Relaxed structures from a DFT study of these cases:
- an O vacancy with 2 N in place of 2 O beside it near the interface of amorphous HfO2 on amorphous InGa3Zn2O8
- an O vacancy near the interface of amorphous HfO2 on amorphous InGa3Zn2O8

They can include metastable forms and reference structures, such as a clean host or a free molecule. Learned potentials proposed many of the starting structures, and made any amorphous part.

A periodic cell (Ga30Hf40In10N2O157Zn20, charge +1, net moment 1 μB), relaxed in r2SCAN:
259
Lattice="11 0 0 0 11 0 0 0 25.96" pbc="T T T"
Ga 0.835 4.843 0.192
O 0.6 1.301 0.345
Ga 1.807 9.316 0.538
O 4.518 5.718 0.696
O 4.296 10.972 0.663
O 0.585 7.965 0.773
O 3.463 8.436 0.887
Zn 4.757 1.878 0.983
O 10.233 5.81 0.955
In 9.711 2.414 1.077
O 7.649 9.953 1.337
Zn 7.246 0.838 1.729
O 1.813 5.482 1.674
O 7.171 5.843 1.703
Zn 7.071 7.949 1.792
In 9.748 9.821 1.843
O 1 10.319 1.912
Ga 1.372 1.253 2.102
O 6.199 2.596 2.149
Zn 5.714 4.551 2.087
Ga 4.499 9.747 2.087
O 3.128 1.997 2.153
Ga 0.489 6.749 2.268
O 9.037 7.781 2.312
O 0.558 2.991 2.358
In 3.448 6.757 2.415
O 9.312 0.851 2.482
Ga 8.884 5.571 2.515
O 8.882 3.689 2.555
Zn 2.6 3.814 2.656
O 5.217 8.05 2.843
O 5.749 0.028 3.015
O 1.692 7.828 3.147
O 4.213 4.903 3.333
O 3.313 10.126 3.448
Zn 7.561 2.802 3.627
O 10.571 5.77 3.553
Zn 4.02 0.972 3.667
Ga 1.481 9.625 3.724
Ga 0.137 4.032 3.86
O 1.151 0.71 4.04
O 10.295 9.616 3.997
O 8.168 6.025 4.275
In 10.071 0.782 4.51
O 1.874 4.245 4.509
In 9.053 7.922 4.479
Ga 6.726 10.618 4.5
Ga 5.424 7.848 4.694
O 7.085 8.847 4.688
O 8.003 0.952 4.941
O 3.434 6.908 4.899
O 10.228 2.945 5.033
O 6.601 3.503 5.091
Ga 3.423 5.053 5.093
O 3.675 1.845 5.275
Ga 7.204 5.144 5.515
O 5.842 6.349 5.634
O 1.633 9.318 5.605
O 5.882 0.209 6.032
In 1.905 1.093 6.007
Zn 5.056 2.814 6.118
Ga 2.79 8.041 6.188
O 4.62 8.662 6.36
O 9.728 7.864 6.452
O 10.805 0.279 6.552
O 3.975 4.395 6.724
Zn 0.006 9.282 6.68
Ga 7.452 1.107 6.781
Ga 10.502 3.379 6.799
Ga 4.766 10.335 7.17
O 1.109 2.595 7.257
O 10.495 5.137 7.287
O 7.847 5.211 7.283
Zn 5.711 7.136 7.345
O 9.109 2.289 7.537
O 3.04 10.927 7.452
O 6.302 2.34 7.587
Ga 9.059 6.617 7.627
O 2.134 7.531 7.83
O 8.298 10.718 7.766
Zn 0.875 6.101 8.106
Ga 9.909 0.59 8.191
O 7.364 7.648 8.249
In 7.75 3.585 8.641
Ga 3.892 4.596 8.577
O 4.59 6.37 8.687
O 0.394 9.766 8.663
O 5.778 10.414 8.7
Ga 7.434 9.413 8.879
Ga 2.218 10.147 8.928
Zn 1.79 2.324 8.957
Zn 5.465 1.514 9.21
O 3.757 2.835 9.174
O 10.179 6.926 9.199
O 2.249 5.379 9.404
O 3.557 9.098 9.636
Ga 3.019 7.268 9.726
O 2.039 0.621 10.014
O 9.932 0.903 10.011
O 7.262 1.905 9.975
O 6.221 4.524 9.958
Ga 10.733 8.683 10.048
O 8.919 9.254 10.137
In 6.172 6.609 10.203
O 9.008 4.128 10.318
O 0.898 2.91 10.594
Ga 9.534 5.867 10.634
O 6.386 8.784 10.573
O 1.363 7.854 10.678
Ga 4.861 9.899 10.753
O 4.881 0.746 10.896
Ga 8.376 0.927 11.03
Ga 1.582 4.547 10.976
Zn 0.521 0.469 11.175
O 4.276 6.78 11.186
O 8.057 6.76 11.184
In 3.284 1.952 11.308
Zn 7.035 3.547 11.327
O 0.04 5.38 11.604
O 3.251 4.032 11.651
Ga 7.961 8.682 11.674
O 0.01 9.616 11.889
In 10.097 3.182 12
O 7.884 10.655 12.26
N 7.84 2.32 12.485
Ga 3.797 5.568 12.469
O 4.533 9.502 12.53
Ga 1.079 8.129 12.572
O 10.616 1.254 12.718
O 2.466 0.909 12.904
O 2.132 6.459 12.967
O 1.01 3.619 13.281
Zn 9.941 10.44 13.312
O 10.543 7.376 13.387
O 7.616 8.191 13.408
Zn 5.783 8.508 13.52
O 9.471 4.406 13.648
Zn 3.305 10.303 13.719
Hf 0.275 5.497 13.822
Hf 7.156 0.842 14.085
Hf 1.177 1.836 14.171
N 4.503 5.52 14.155
O 2.017 8.732 14.168
O 5.393 2.089 14.392
Zn 8.919 7.363 14.618
Hf 3.178 7.045 14.838
O 8.69 10.64 14.779
Hf 5.54 4.034 15.008
O 0.394 0.007 15.118
O 4.83 8.216 15.128
O 10.56 2.418 15.328
O 5.931 10.722 15.308
O 8.033 2.111 15.357
O 1.681 5.676 15.357
O 2.524 2.393 15.573
O 7.184 4.941 15.6
O 10.099 5.862 15.581
O 3.159 10.73 15.62
Hf 9.156 3.961 15.681
Hf 9.652 0.835 16.099
Hf 4.477 1.187 16.102
Hf 1.424 9.611 16.246
O 7.872 7.771 16.273
Hf 6.133 8.976 16.578
O 4.77 3.478 16.688
O 2.584 7.736 16.7
O 10.914 8.103 16.66
O 0.117 4.057 17.047
Hf 0.69 6.219 17.044
Hf 1.944 3.131 17.347
O 5.443 7.253 17.545
O 10.291 10.423 17.486
O 5.88 1.2 17.592
O 8.624 4.449 17.566
Hf 7.067 5.866 17.586
Hf 9.19 8.575 17.767
O 7.595 9.883 17.823
O 9.378 1.846 17.881
O 3.432 1.818 17.984
O 2.153 10.097 17.98
O 2.262 4.998 18.067
O 4.998 9.708 18.125
Hf 3.647 8.119 18.496
O 0.939 1.84 18.556
Hf 5.287 2.876 18.727
O 8.284 6.968 18.728
Hf 10.071 3.663 18.837
O 6.1 4.711 18.812
O 10.763 5.815 18.873
O 1.645 7.607 19.093
Hf 10.088 0.475 19.246
Hf 6.423 0.014 19.273
Hf 2.679 0.496 19.401
O 10.144 8.539 19.556
O 6.926 2.125 19.768
O 3.834 6.517 19.764
O 4.647 0.97 20.048
Hf 1.74 5.714 19.958
O 8.386 10.842 20.149
O 8.814 4.551 20.153
O 3.237 9.489 20.168
O 0.717 3.952 20.283
O 0.767 10.881 20.252
O 4.331 3.528 20.418
Hf 9.463 6.498 20.44
O 9.826 2.142 20.462
Hf 0.945 8.848 20.597
O 6.165 9.793 20.982
O 2.381 1.735 21.117
Hf 7.663 3.257 21.264
Hf 4.633 5.378 21.302
O 0.37 6.836 21.303
O 8.088 7.709 21.324
Hf 0.543 2.343 21.523
O 6.612 4.938 21.791
O 2.589 5.584 21.797
Hf 8.13 9.651 21.834
Hf 4.377 9.088 21.894
Hf 4.239 2.045 21.991
O 10.287 9.508 21.973
O 5.296 7.217 22.066
O 2.278 8.454 22.204
O 9.098 5.646 22.403
O 4.202 0.004 22.53
O 6.243 2.173 22.491
O 4.223 3.996 22.92
Hf 7.242 6.669 22.909
O 8.692 2.825 22.959
O 0.45 3.506 23.122
Hf 1.595 6.787 23.126
O 0.439 0.949 23.21
O 7.259 8.682 23.514
O 8.675 10.78 23.527
Hf 10.669 10.181 23.79
Hf 9.613 4.411 23.906
O 3.158 1.739 24.043
O 0.27 8.209 23.983
O 4.299 8.953 24.025
Hf 7.106 2.18 24.401
O 5.804 5.936 24.427
O 3.1 6.368 24.404
O 0.286 5.797 24.53
Hf 3.904 10.887 24.569
O 6.059 0.302 24.669
Hf 1.247 2.197 24.652
O 8.505 6.461 24.678
Hf 4.124 4.467 24.831
O 1.909 10.27 24.945
O 8.01 3.89 25.103
Hf 7.484 9.96 25.169
Hf 4.653 7.451 25.321
O 5.41 2.984 25.4
Hf 10.15 7.361 25.422
O 10.654 3.486 25.522
O 2.306 3.828 25.486
O 9.59 9.411 25.556
Zn 7.175 5.468 25.802
O 8.187 1.242 25.895
O 6.319 8.342 25.954

A periodic cell (Ga30Hf40In10N2O157Zn20, charge +1, net moment 1 μB), relaxed in r2SCAN:
259
Lattice="11 0 0 0 11 0 0 0 25.96" pbc="T T T"
O 6.28 8.413 0.021
Ga 0.854 4.859 0.199
O 0.625 1.342 0.362
Ga 1.814 9.362 0.543
O 4.51 5.75 0.74
O 4.273 10.99 0.665
O 0.535 8.06 0.822
O 3.446 8.461 0.922
Zn 4.769 1.891 0.974
O 10.267 5.84 0.956
In 9.736 2.434 1.079
O 7.696 9.973 1.337
Zn 7.28 0.86 1.718
O 1.83 5.512 1.687
O 7.183 5.865 1.704
Zn 7.083 7.974 1.786
In 9.791 9.822 1.824
O 1.046 10.372 1.928
Ga 1.41 1.295 2.112
O 6.219 2.612 2.138
Zn 5.718 4.573 2.076
Ga 4.5 9.765 2.093
O 3.163 2.027 2.173
Ga 0.512 6.782 2.273
O 9.042 7.791 2.32
O 0.604 3.036 2.374
O 9.353 0.864 2.47
O 8.903 3.718 2.541
Ga 8.903 5.601 2.508
In 3.472 6.759 2.471
Zn 2.639 3.841 2.697
O 5.235 8.067 2.868
O 5.776 0.045 2.987
O 1.713 7.852 3.174
O 4.256 4.88 3.38
O 3.351 10.159 3.485
Zn 7.564 2.86 3.606
O 10.593 5.8 3.564
Zn 4.073 1.011 3.681
Ga 1.51 9.661 3.725
Ga 0.184 4.072 3.878
O 10.335 9.631 3.987
O 1.189 0.743 4.056
O 8.173 6.045 4.266
In 10.107 0.793 4.499
In 9.089 7.93 4.472
Ga 6.763 10.615 4.454
O 1.914 4.27 4.574
Ga 5.481 7.842 4.713
O 7.125 8.851 4.688
O 8.044 0.927 4.936
O 3.491 6.871 4.872
O 10.262 2.954 5.013
O 6.632 3.527 5.097
Ga 3.497 5.018 5.174
O 3.719 1.932 5.273
Ga 7.236 5.165 5.525
O 1.658 9.328 5.606
O 5.9 6.39 5.723
O 5.906 0.179 5.989
In 1.956 1.141 6.001
Ga 2.791 8.015 6.105
Zn 5.101 2.854 6.168
O 9.762 7.873 6.442
O 4.616 8.63 6.37
O 10.853 0.298 6.56
Zn 0.026 9.301 6.668
Ga 7.488 1.034 6.759
Ga 10.54 3.349 6.777
O 4.115 4.484 6.863
Ga 4.793 10.315 7.13
O 1.158 2.617 7.268
O 10.55 5.1 7.276
O 7.936 5.192 7.263
Zn 5.69 7.159 7.435
O 3.093 10.965 7.42
O 9.177 2.265 7.535
O 6.37 2.284 7.555
Ga 9.153 6.59 7.605
O 2.123 7.385 7.705
O 8.365 10.704 7.791
Ga 9.97 0.597 8.218
Zn 0.972 5.864 8.185
O 7.428 7.605 8.274
In 7.808 3.547 8.576
O 5.825 10.361 8.642
O 0.455 9.777 8.655
Ga 4.194 4.578 8.799
O 4.636 6.51 8.949
Ga 7.502 9.386 8.889
Ga 2.265 10.235 8.903
Zn 1.879 2.466 8.962
O 3.867 2.766 9.149
Zn 5.537 1.425 9.169
O 10.279 6.906 9.163
Ga 2.91 7.315 9.444
O 2.398 5.381 9.526
O 3.563 9.087 9.566
O 6.176 4.492 9.756
O 7.307 1.898 9.943
O 2.062 0.668 9.994
Ga 10.786 8.675 10.024
O 9.998 0.99 10.055
O 9.012 9.298 10.143
In 6.426 6.592 10.226
O 8.995 4.151 10.298
O 6.509 8.806 10.544
Ga 9.661 5.863 10.612
O 1.417 7.813 10.602
O 1.156 2.997 10.664
Ga 4.925 9.826 10.717
O 4.96 0.659 10.861
Ga 8.4 0.951 11.05
Zn 0.584 0.427 11.183
In 3.391 1.911 11.245
Zn 7.016 3.525 11.237
O 8.264 6.818 11.205
Ga 1.854 4.624 11.265
O 3.649 3.991 11.551
O 0.093 5.268 11.592
Ga 8.058 8.761 11.719
In 10.243 3.139 11.836
O 0.146 9.596 11.877
O 5.326 6.503 11.96
O 7.916 10.688 12.276
O 4.553 9.269 12.415
N 7.836 2.336 12.476
Ga 1.22 8.035 12.491
Ga 4.151 5.328 12.661
O 10.814 1.315 12.769
O 2.35 6.261 12.755
O 2.693 0.833 12.886
O 1.404 3.673 13.219
Zn 5.758 7.95 13.25
O 10.69 7.302 13.282
O 7.674 8.22 13.415
Zn 10.268 10.392 13.436
Zn 3.464 10.145 13.636
O 9.803 4.113 13.689
Hf 0.334 5.454 13.787
Hf 7.327 0.79 14.129
Hf 1.468 1.892 14.067
O 2.122 8.565 14.083
N 4.401 5.25 14.462
Zn 8.858 7.259 14.578
O 5.598 2.055 14.671
O 8.887 10.661 14.775
Hf 3.253 6.922 14.854
O 4.947 8.04 15.018
O 0.536 10.869 15.016
O 7.435 4.923 15.116
Hf 5.727 4.01 15.212
O 8.386 2.104 15.297
O 1.651 5.661 15.346
O 6.068 10.648 15.3
O 2.892 2.334 15.502
O 10.079 5.92 15.486
O 3.279 10.528 15.522
O 0.227 2.327 15.651
Hf 9.151 4.035 15.691
Hf 9.904 0.862 16.087
Hf 4.527 0.971 16.121
O 7.918 7.814 16.235
Hf 1.526 9.495 16.159
Hf 6.17 8.884 16.476
O 2.663 7.693 16.672
O 10.95 8.113 16.672
Hf 0.652 6.214 17.041
Hf 1.756 3.032 17.124
O 5.482 4.115 17.141
O 10.93 4.171 17.064
O 10.18 10.421 17.49
O 5.893 1.273 17.601
O 8.385 4.421 17.563
O 5.454 7.242 17.614
O 9.444 1.89 17.846
Hf 9.143 8.546 17.754
O 3.464 1.973 17.902
O 7.525 9.796 17.87
O 2.155 10.143 17.881
O 2.154 4.872 17.998
Hf 6.826 5.732 17.994
O 4.945 9.766 17.954
O 0.988 1.787 18.483
Hf 3.647 8.144 18.485
Hf 5.236 2.882 18.835
O 8.204 6.965 18.778
Hf 9.972 3.724 18.864
O 10.706 5.843 18.88
O 1.633 7.587 19.03
Hf 10.042 0.485 19.234
Hf 6.391 10.993 19.217
Hf 2.64 0.558 19.318
O 6.058 4.833 19.545
O 10.124 8.508 19.556
O 3.805 6.504 19.706
O 6.889 2.152 19.791
Hf 1.75 5.679 19.912
O 4.601 0.984 19.986
O 3.223 9.497 20.112
O 8.345 10.86 20.127
O 8.759 4.604 20.193
O 0.742 10.856 20.17
O 0.662 3.952 20.268
O 9.815 2.157 20.427
O 4.159 3.487 20.456
Hf 9.459 6.558 20.468
Hf 0.942 8.838 20.547
O 6.124 9.795 20.93
O 2.322 1.681 21.113
Hf 4.697 5.365 21.241
Hf 7.578 3.316 21.298
O 0.391 6.839 21.278
O 8.059 7.74 21.354
Hf 0.51 2.358 21.518
O 2.608 5.6 21.75
Hf 8.088 9.685 21.824
Hf 4.351 9.089 21.876
O 10.26 9.522 21.945
Hf 4.174 2.05 22.016
O 6.607 4.934 22.047
O 5.282 7.224 22.031
O 2.277 8.467 22.165
O 9.124 5.718 22.442
O 4.198 0.002 22.521
O 6.198 2.176 22.497
O 8.68 2.852 22.93
O 4.21 4.008 22.925
Hf 7.23 6.714 22.956
O 0.449 3.526 23.116
Hf 1.614 6.788 23.089
O 0.41 0.973 23.216
O 7.192 8.746 23.511
O 8.659 10.805 23.507
Hf 10.655 10.189 23.758
Hf 9.627 4.422 23.886
O 3.147 1.744 24.019
O 0.297 8.226 23.965
O 4.275 8.957 24.021
Hf 7.092 2.215 24.399
O 3.095 6.389 24.409
O 0.301 5.814 24.524
O 5.786 5.995 24.479
Hf 3.907 10.891 24.562
O 6.051 0.337 24.686
Hf 1.247 2.212 24.65
O 8.484 6.558 24.719
Hf 4.128 4.508 24.817
O 1.907 10.301 24.942
O 8.015 3.932 25.075
Hf 7.486 9.992 25.167
O 5.411 3.018 25.403
Hf 10.18 7.38 25.406
Hf 4.629 7.485 25.359
O 10.659 3.512 25.52
O 2.315 3.843 25.479
O 9.593 9.435 25.519
Zn 7.186 5.493 25.806
O 8.194 1.281 25.884

A periodic cell (Ga30Hf40In10N2O157Zn20, charge +2), relaxed in r2SCAN:
259
Lattice="11 0 0 0 11 0 0 0 25.96" pbc="T T T"
Ga 0.844 4.813 0.23
O 0.597 1.297 0.339
Ga 1.81 9.302 0.53
O 4.508 5.709 0.721
O 4.311 10.967 0.661
O 0.609 7.937 0.77
O 3.465 8.436 0.906
Zn 4.753 1.879 0.964
O 10.248 5.787 0.972
In 9.672 2.434 1.06
O 7.648 9.942 1.341
O 1.824 5.493 1.702
O 7.172 5.848 1.697
Zn 7.241 0.829 1.755
Zn 7.076 7.941 1.776
In 9.753 9.83 1.813
O 0.991 10.323 1.88
Ga 1.367 1.287 2.078
O 3.127 2.025 2.133
Zn 5.71 4.563 2.084
Ga 4.524 9.749 2.091
O 6.176 2.597 2.162
O 0.561 3.037 2.326
Ga 0.48 6.75 2.285
O 9.056 7.781 2.286
In 3.448 6.777 2.435
O 9.299 0.86 2.451
Ga 8.872 5.572 2.526
O 8.856 3.693 2.555
Zn 2.633 3.836 2.676
O 5.252 8.056 2.847
O 5.759 0.035 3.049
O 1.663 7.838 3.193
O 4.244 4.917 3.368
O 3.309 10.161 3.415
Zn 4.021 1.004 3.631
Zn 7.519 2.858 3.638
O 10.544 5.775 3.574
Ga 1.473 9.663 3.669
Ga 0.167 4.053 3.851
O 1.143 0.748 3.986
O 10.293 9.641 3.973
O 8.101 6.078 4.263
In 9.043 7.949 4.439
In 10.053 0.798 4.462
O 1.893 4.326 4.513
Ga 6.714 10.628 4.549
Ga 5.468 7.802 4.7
O 7.09 8.858 4.736
O 3.527 6.98 4.83
O 7.993 0.977 4.95
O 10.245 2.936 4.986
O 6.561 3.618 5.082
Ga 3.47 5.102 5.108
O 3.654 1.935 5.231
Ga 7.261 5.207 5.612
O 1.688 9.48 5.57
O 5.845 6.361 5.793
In 1.915 1.018 5.956
Zn 5.145 2.675 6.03
O 5.912 0.243 6.098
Ga 2.801 8.132 6.075
O 9.874 7.816 6.341
O 4.596 8.769 6.329
O 10.741 0.293 6.495
Zn 0.018 9.328 6.591
Ga 7.537 1.153 6.81
Ga 10.54 3.269 6.754
O 3.548 4.723 6.939
O 10.964 5.007 7.162
O 8.226 5.159 7.218
Ga 4.783 10.388 7.233
O 1.128 2.471 7.257
Ga 9.658 6.329 7.352
Zn 5.62 7.366 7.391
O 3.075 0.028 7.466
O 9.098 2.336 7.532
O 6.34 2.385 7.52
Zn 1.766 5.42 7.571
O 2.062 7.427 7.609
O 8.328 10.804 7.895
Ga 9.983 0.69 8.202
O 7.208 7.861 8.339
O 0.464 9.783 8.573
In 7.69 3.588 8.742
Ga 4.244 4.721 8.786
O 4.521 6.75 8.849
O 5.686 10.549 8.841
Zn 1.953 2.427 8.915
Ga 2.241 10.295 8.945
Ga 7.46 9.571 9.02
O 10.159 6.873 9.065
Zn 5.445 1.632 9.171
O 3.875 2.878 9.168
O 6.053 4.762 9.31
Ga 2.811 7.404 9.394
O 2.487 5.489 9.564
O 3.498 9.168 9.675
Ga 10.749 8.551 9.753
O 10.373 1.234 9.862
In 6.376 6.733 9.987
O 2.096 0.676 10.091
O 7.168 2.048 10.063
O 9.071 9.205 10.204
O 8.979 4.13 10.367
Ga 9.732 5.819 10.484
O 1.398 3.16 10.626
O 1.266 7.879 10.596
O 6.58 8.998 10.694
Ga 4.935 10.005 10.752
Zn 0.49 0.221 11.128
O 4.95 0.923 11.105
In 3.211 2.07 11.344
In 10.418 2.875 11.28
Ga 1.95 4.884 11.306
O 8.211 6.549 11.259
O 0.067 5.206 11.535
Ga 8.181 8.463 11.645
Ga 6.515 1.999 11.745
O 3.57 4.084 11.801
O 5.364 6.575 11.764
O 10.991 9.633 12.091
Zn 7.941 4.634 12.363
O 4.503 9.38 12.439
Ga 5.011 4.949 12.458
Ga 0.951 8.058 12.509
O 7.281 0.651 12.692
O 10.69 1.325 12.658
N 6.349 3.618 12.795
O 2.003 6.334 12.78
O 2.522 0.907 12.937
Zn 5.738 8.033 13.039
O 1.196 3.622 13.29
O 10.424 7.236 13.28
O 7.661 8.381 13.352
O 9.412 4.244 13.531
Zn 3.239 10.205 13.528
Zn 10.042 10.573 13.455
Hf 0.16 5.335 13.709
Hf 1.194 1.853 14.107
O 1.941 8.595 14.073
N 4.613 5.507 14.34
Hf 7.005 0.617 14.573
Hf 2.952 6.832 14.631
O 5.019 6.961 14.59
Zn 8.949 7.45 14.567
O 5.296 1.857 14.898
O 8.74 10.573 14.904
Hf 5.822 3.894 15.044
O 0.423 10.955 15.103
O 1.616 5.512 15.278
O 10.628 2.394 15.353
O 3.151 10.44 15.441
O 8.044 2.104 15.479
O 7.355 4.99 15.478
O 10.108 5.747 15.536
O 5.778 10.254 15.455
O 2.552 2.196 15.67
Hf 9.161 3.916 15.74
Hf 9.745 0.803 16.155
O 8.001 7.805 16.192
Hf 1.448 9.504 16.184
Hf 4.243 0.865 16.288
O 2.676 7.69 16.534
O 10.959 7.991 16.633
Hf 6.3 8.807 16.736
O 5.458 3.88 17.015
Hf 0.649 6.081 17.011
O 0.006 3.982 17.106
Hf 1.828 3.017 17.355
O 5.433 7.097 17.444
O 10.315 10.319 17.504
O 5.807 1.056 17.634
O 8.467 4.241 17.618
Hf 6.862 5.565 17.75
Hf 9.251 8.432 17.765
O 2.319 10.166 17.828
O 9.393 1.738 17.936
O 7.628 9.739 17.921
O 3.469 1.927 18.03
O 2.215 4.913 17.992
O 5.058 9.538 18.231
Hf 3.628 8.03 18.434
O 0.951 1.673 18.527
O 8.21 6.834 18.664
Hf 5.308 2.812 18.807
O 10.712 5.764 18.845
Hf 9.996 3.578 18.898
O 1.63 7.558 19.007
Hf 10.079 0.352 19.285
Hf 6.399 10.932 19.336
Hf 2.664 0.439 19.425
O 6.075 4.76 19.373
O 10.125 8.434 19.578
O 3.815 6.451 19.673
O 6.929 2.059 19.786
Hf 1.74 5.65 19.923
O 4.628 0.891 20.062
O 3.179 9.41 20.139
O 0.73 3.868 20.208
O 8.803 4.489 20.21
O 0.792 10.743 20.198
O 8.365 10.786 20.182
O 4.231 3.415 20.436
Hf 9.429 6.462 20.432
O 9.858 2.049 20.475
Hf 0.966 8.746 20.604
O 6.151 9.752 21.041
O 2.338 1.647 21.133
Hf 4.721 5.301 21.183
Hf 7.604 3.225 21.314
O 0.382 6.745 21.263
O 8.054 7.666 21.311
Hf 0.534 2.327 21.554
O 2.629 5.551 21.729
Hf 4.351 9.017 21.894
Hf 8.131 9.6 21.863
Hf 4.198 1.998 22.026
O 6.619 4.867 21.963
O 5.293 7.156 22.018
O 10.298 9.467 21.961
O 2.273 8.374 22.201
O 9.118 5.653 22.41
O 6.215 2.109 22.495
O 4.149 10.942 22.524
O 4.226 3.964 22.901
Hf 7.242 6.639 22.933
O 8.677 2.816 22.969
O 0.457 3.519 23.118
Hf 1.601 6.691 23.108
O 0.428 0.938 23.217
O 7.279 8.641 23.539
O 8.696 10.741 23.531
Hf 10.691 10.14 23.783
Hf 9.606 4.41 23.925
O 3.161 1.709 24.042
O 0.28 8.156 23.963
O 4.298 8.904 24.016
Hf 7.093 2.155 24.412
O 3.108 6.334 24.392
O 0.298 5.762 24.547
O 5.804 5.926 24.457
O 6.053 0.269 24.644
Hf 3.907 10.842 24.562
Hf 1.248 2.188 24.658
O 8.525 6.402 24.693
Hf 4.127 4.454 24.797
O 1.903 10.242 24.928
O 8.034 3.84 25.15
Hf 7.49 9.952 25.177
Hf 4.651 7.424 25.349
O 5.416 2.972 25.39
Hf 10.171 7.334 25.426
O 10.66 3.469 25.517
O 2.314 3.812 25.49
O 9.61 9.386 25.553
Zn 7.18 5.425 25.81
O 8.162 1.203 25.892
O 6.304 8.348 25.953
